Relaxed structures from a DFT study of W at the (11-21)[1-100] symmetric tilt grain boundary in hcp Ru

They can include metastable forms and reference structures, such as a clean host or a free molecule. Learned potentials proposed many of the starting structures, and made any amorphous part.

A bicrystal and its third vector (Ru159W), relaxed in r2SCAN:
160
Lattice="9.3673 0 -0.0026 -4.6836 8.9433 0.0133 -0.0071 0.0349 25.898" pbc="T T T"
Ru 2.424 2.54 0.048
Ru 7.107 2.538 0.05
Ru 0.083 7.011 0.051
Ru 4.768 7.011 0.051
Ru 1.007 0.476 0.723
Ru 5.689 0.475 0.724
Ru -1.336 4.947 0.723
Ru 3.348 4.947 0.723
Ru 0.158 2.94 1.303
Ru 4.841 2.939 1.303
Ru -2.184 7.41 1.3
Ru 2.5 7.41 1.303
Ru 3.356 0.897 1.954
Ru 8.042 0.897 1.953
Ru 1.016 5.369 1.955
Ru 5.7 5.369 1.954
Ru 2.52 3.324 2.61
Ru 7.205 3.325 2.607
Ru 0.18 7.798 2.609
Ru 4.863 7.797 2.607
Ru 0.972 1.311 3.243
Ru 5.657 1.311 3.242
Ru -1.37 5.784 3.242
Ru 3.314 5.782 3.241
Ru 0.194 3.755 3.891
Ru 4.877 3.756 3.891
Ru -2.147 8.229 3.895
Ru 2.537 8.227 3.888
Ru 3.319 1.725 4.541
Ru 8 1.725 4.542
Ru 0.976 6.195 4.543
Ru 5.659 6.196 4.544
Ru -2.15 4.166 5.192
Ru 2.534 4.166 5.188
Ru -4.493 8.638 5.191
Ru 0.192 8.638 5.187
Ru 0.978 2.133 5.833
Ru 5.661 2.135 5.834
Ru -1.363 6.602 5.829
Ru 3.32 6.606 5.829
Ru 2.533 0.095 6.458
Ru 7.215 0.096 6.463
Ru 0.19 4.569 6.467
Ru 4.874 4.571 6.467
Ru 3.318 2.539 7.11
Ru 8.002 2.536 7.107
Ru 0.976 7.005 7.11
Ru 5.659 7.009 7.106
Ru 0.192 0.509 7.758
Ru 4.879 0.506 7.757
Ru -2.148 4.975 7.756
Ru 2.533 4.98 7.761
Ru 0.976 2.948 8.411
Ru 5.655 2.95 8.404
Ru -1.368 7.419 8.404
Ru 3.314 7.419 8.406
Ru 2.532 0.914 9.049
Ru 0.198 5.394 9.05
Ru 7.213 0.911 9.056
Ru 4.881 5.402 9.052
Ru -1.349 3.376 9.694
Ru 3.332 3.369 9.705
Ru -3.695 7.846 9.688
Ru 0.981 7.837 9.692
Ru 0.161 1.327 10.334
Ru 4.875 1.331 10.33
Ru -2.195 5.802 10.338
Ru 2.498 5.796 10.348
Ru 5.692 3.748 11
Ru 0.991 3.761 10.996
Ru -1.338 8.24 10.987
Ru 3.345 8.231 11
W 2.477 1.752 11.622
Ru 7.188 1.754 11.589
Ru 0.156 6.226 11.582
Ru 4.872 6.243 11.557
Ru -1.285 4.187 12.249
Ru 1.068 8.65 12.239
Ru 3.459 4.236 12.269
Ru -3.631 8.647 12.267
Ru -0.108 1.988 13.012
Ru 4.631 1.986 12.966
Ru -2.412 6.451 12.988
Ru 2.235 6.455 13.01
Ru 1.328 4.049 13.666
Ru 5.984 4.077 13.674
Ru -1.026 8.538 13.665
Ru 3.631 8.538 13.676
Ru 2.16 1.593 14.279
Ru 6.859 1.611 14.281
Ru -0.163 6.073 14.257
Ru 4.5 6.077 14.258
Ru -1.019 3.645 14.912
Ru 3.654 3.634 14.899
Ru -3.374 8.104 14.906
Ru 1.308 8.111 14.913
Ru -0.188 1.214 15.554
Ru 4.492 1.21 15.559
Ru -2.537 5.683 15.562
Ru 2.15 5.682 15.559
Ru 1.35 3.234 16.199
Ru 6.036 3.23 16.199
Ru -0.992 7.7 16.192
Ru 3.694 7.701 16.195
Ru -0.211 5.256 16.845
Ru 4.472 5.251 16.838
Ru 2.131 0.78 16.852
Ru 6.813 0.783 16.851
Ru -0.99 2.814 17.495
Ru 3.693 2.812 17.498
Ru -3.336 7.283 17.498
Ru 1.351 7.283 17.496
Ru 4.476 0.371 18.142
Ru 9.157 0.37 18.144
Ru 2.133 4.842 18.146
Ru 6.816 4.844 18.141
Ru 1.346 2.404 18.788
Ru 6.031 2.405 18.786
Ru -0.995 6.877 18.784
Ru 3.688 6.875 18.785
Ru -0.207 4.44 19.42
Ru 4.477 4.439 19.419
Ru -2.549 8.911 19.432
Ru 2.136 8.911 19.435
Ru -0.993 2.002 20.062
Ru 3.691 2.001 20.06
Ru -3.334 6.473 20.06
Ru 1.349 6.473 20.061
Ru 2.132 4.031 20.708
Ru 6.816 4.032 20.709
Ru -0.21 8.503 20.709
Ru 4.474 8.503 20.708
Ru 1.352 1.59 21.361
Ru 6.035 1.59 21.361
Ru -0.991 6.062 21.361
Ru 3.693 6.062 21.361
Ru -0.213 3.617 22.01
Ru 4.471 3.616 22.009
Ru -2.554 8.088 22.009
Ru 2.129 8.089 22.009
Ru 3.677 1.16 22.644
Ru 8.361 1.16 22.645
Ru 1.336 5.631 22.643
Ru 6.019 5.632 22.643
Ru 2.173 3.203 23.297
Ru 6.856 3.204 23.297
Ru -0.169 7.675 23.297
Ru 4.514 7.675 23.297
Ru 1.315 0.773 23.947
Ru 6 0.774 23.947
Ru -1.027 5.244 23.948
Ru 3.657 5.245 23.947
Ru -0.179 2.782 24.529
Ru 4.504 2.782 24.527
Ru -2.521 7.253 24.528
Ru 2.162 7.253 24.527
Ru 3.581 0.374 25.202
Ru 8.265 0.373 25.202
Ru 1.24 4.846 25.201
Ru 5.922 4.846 25.202
